Relaxed surfaces of Mn2VO5 (Pnma)

Miller indices refer to the conventional cell with roughly a = 7.5 Å, b = 6.7 Å, c = 8.0 Å. A slab's termination, or an adsorbate's site, needn't be the most stable one. Unless it was free, the lattice is the bulk crystal's, which may come from another functional.

A (001) slab with NH3 added as an adsorbate (3 H, 8 Mn, 1 N, 20 O and 4 V atoms, net moment 16 μB), relaxed in r2SCAN+U with the first 11 atoms held:
36
Lattice="6.6875 0 0 0 7.1625 0 0 0 23.065" pbc="T T F"
O 6.302 4.227 6
O 3.419 4.46 6.115
Mn 1.482 4.557 6.541
V 4.919 4.551 6.929
O 1.251 6.379 7.183
O 5.003 6.251 7.55
Mn 3.041 6.951 8.008
Mn 6.606 0.057 8.214
O 4.939 3.519 8.256
O 1.743 3.853 8.484
O 1.483 1.174 8.647
O 5.24 0.864 9.442
V 1.684 2.616 9.561
Mn 5.058 2.699 10.036
O 3.072 6.348 10.036
O 0.232 6.076 10.109
O 3.135 2.467 10.518
Mn 4.992 6.265 10.517
O 0.264 2.764 10.563
O 4.781 4.405 11.097
V 1.67 6.226 11.056
O 1.603 0.34 12.116
O 1.829 4.817 12.077
Mn 3.424 3.544 12.325
O 5.092 7.086 12.422
Mn 0.321 3.363 12.505
O 5.117 2.672 13.015
O 1.985 2.703 13.512
V 5.153 1.031 13.671
H 1.824 5.508 13.993
Mn 1.876 0.959 14.063
O 6.652 0.968 14.513
O 3.732 0.871 14.625
N 1.809 6.157 14.784
H 0.956 6.004 15.308
H 2.611 5.96 15.371

A (001) slab with NH3 added as an adsorbate (3 H, 8 Mn, 1 N, 20 O and 4 V atoms, net moment 16 μB), relaxed in r2SCAN+U with the first 11 atoms held:
36
Lattice="6.6875 0 0 0 7.1625 0 0 0 23.065" pbc="T T F"
O 6.302 4.227 6
O 3.419 4.46 6.115
Mn 1.482 4.557 6.541
V 4.919 4.551 6.929
O 1.251 6.379 7.183
O 5.003 6.251 7.55
Mn 3.041 6.951 8.008
Mn 6.606 0.057 8.214
O 4.939 3.519 8.256
O 1.743 3.853 8.484
O 1.483 1.174 8.647
O 5.188 0.831 9.464
V 1.679 2.623 9.568
O 0.173 6.056 10.015
O 3.091 6.282 9.977
Mn 5.015 2.686 10.091
O 3.128 2.518 10.542
O 0.225 2.739 10.521
Mn 4.967 6.254 10.47
V 1.635 6.203 10.953
O 4.823 4.405 11.132
O 1.771 4.789 11.902
O 1.585 0.309 12.008
O 5.167 6.969 12.329
Mn 3.448 3.693 12.413
Mn 0.318 3.374 12.477
O 5.155 2.539 12.953
O 2.082 2.804 13.367
V 5.191 0.891 13.611
Mn 1.88 0.961 13.931
N 3.878 4.801 14.249
H 3.744 5.814 14.297
O 3.756 0.594 14.517
O 6.657 0.741 14.48
H 4.824 4.621 14.566
H 3.255 4.362 14.92

A (001) slab with NH3 added as an adsorbate (3 H, 8 Mn, 1 N, 20 O and 4 V atoms, net moment 16 μB), relaxed in r2SCAN+U with the first 11 atoms held:
36
Lattice="6.6875 0 0 0 7.1625 0 0 0 23.065" pbc="T T F"
O 6.302 4.227 6
O 3.419 4.46 6.115
Mn 1.482 4.557 6.541
V 4.919 4.551 6.929
O 1.251 6.379 7.183
O 5.003 6.251 7.55
Mn 3.041 6.951 8.008
Mn 6.606 0.057 8.214
O 4.939 3.519 8.256
O 1.743 3.853 8.484
O 1.483 1.174 8.647
O 5.238 0.86 9.441
V 1.683 2.616 9.562
Mn 5.058 2.699 10.041
O 3.074 6.336 10.031
O 0.228 6.071 10.101
O 3.136 2.477 10.518
Mn 4.993 6.263 10.509
O 0.264 2.765 10.565
V 1.668 6.225 11.048
O 4.792 4.412 11.104
O 1.601 0.342 12.099
O 1.822 4.829 12.089
Mn 3.417 3.548 12.33
O 5.091 7.106 12.397
Mn 0.308 3.381 12.503
O 5.114 2.683 13.027
O 1.974 2.697 13.497
V 5.147 1.033 13.661
H 1.815 5.542 13.904
Mn 1.866 0.957 14.062
O 6.645 0.959 14.503
O 3.723 0.861 14.604
N 1.802 6.142 14.736
H 2.605 5.912 15.31
H 0.95 5.96 15.253

A (001) slab with NH3 added as an adsorbate (3 H, 8 Mn, 1 N, 20 O and 4 V atoms, net moment 16 μB), relaxed in r2SCAN+U with the first 11 atoms held:
36
Lattice="6.6875 0 0 0 7.1625 0 0 0 23.065" pbc="T T F"
O 6.302 4.227 6
O 3.419 4.46 6.115
Mn 1.482 4.557 6.541
V 4.919 4.551 6.929
O 1.251 6.379 7.183
O 5.003 6.251 7.55
Mn 3.041 6.951 8.008
Mn 6.606 0.057 8.214
O 4.939 3.519 8.256
O 1.743 3.853 8.484
O 1.483 1.174 8.647
O 5.263 0.833 9.48
V 1.676 2.623 9.574
O 0.211 6.028 10.048
O 3.131 6.345 9.969
Mn 5.074 2.689 10.085
O 3.16 2.469 10.474
Mn 5.005 6.257 10.476
O 0.265 2.77 10.599
V 1.691 6.211 10.953
O 4.826 4.399 11.106
O 1.937 4.78 11.863
O 1.583 0.275 12.043
Mn 3.418 3.607 12.308
O 5.045 6.973 12.344
Mn 0.255 3.547 12.581
O 4.955 2.568 12.947
O 2.096 2.835 13.36
V 5.058 0.912 13.613
Mn 1.822 0.996 13.949
H 6.556 5.795 14.245
O 6.562 0.782 14.444
N 6.6 4.783 14.375
O 3.684 0.608 14.563
H 5.765 4.518 14.886
H 0.7 4.595 14.988

A (001) slab (8 Mn, 20 O and 4 V atoms, net moment 16 μB), relaxed in r2SCAN+U with the first 11 atoms held:
32
Lattice="6.6875 0 0 0 7.1625 0 0 0 23.065" pbc="T T F"
O 6.302 4.227 6
O 3.419 4.46 6.115
Mn 1.482 4.557 6.541
V 4.919 4.551 6.929
O 1.251 6.379 7.183
O 5.003 6.251 7.55
Mn 3.041 6.951 8.008
Mn 6.606 0.057 8.214
O 4.939 3.519 8.256
O 1.743 3.853 8.484
O 1.483 1.174 8.647
O 5.229 0.841 9.452
V 1.678 2.621 9.569
O 3.105 6.324 9.985
Mn 5.051 2.694 10.075
O 0.205 6.062 10.063
O 3.147 2.483 10.495
Mn 4.989 6.274 10.48
O 0.248 2.748 10.569
V 1.674 6.202 10.987
O 4.813 4.425 11.106
O 1.869 4.757 11.913
O 1.615 0.274 12.069
Mn 3.433 3.637 12.342
O 5.098 7.098 12.3
Mn 0.308 3.377 12.545
O 5.038 2.668 13.002
O 2.096 2.8 13.373
V 5.119 0.968 13.625
Mn 1.868 0.978 14.012
O 6.619 0.877 14.438
O 3.736 0.65 14.554
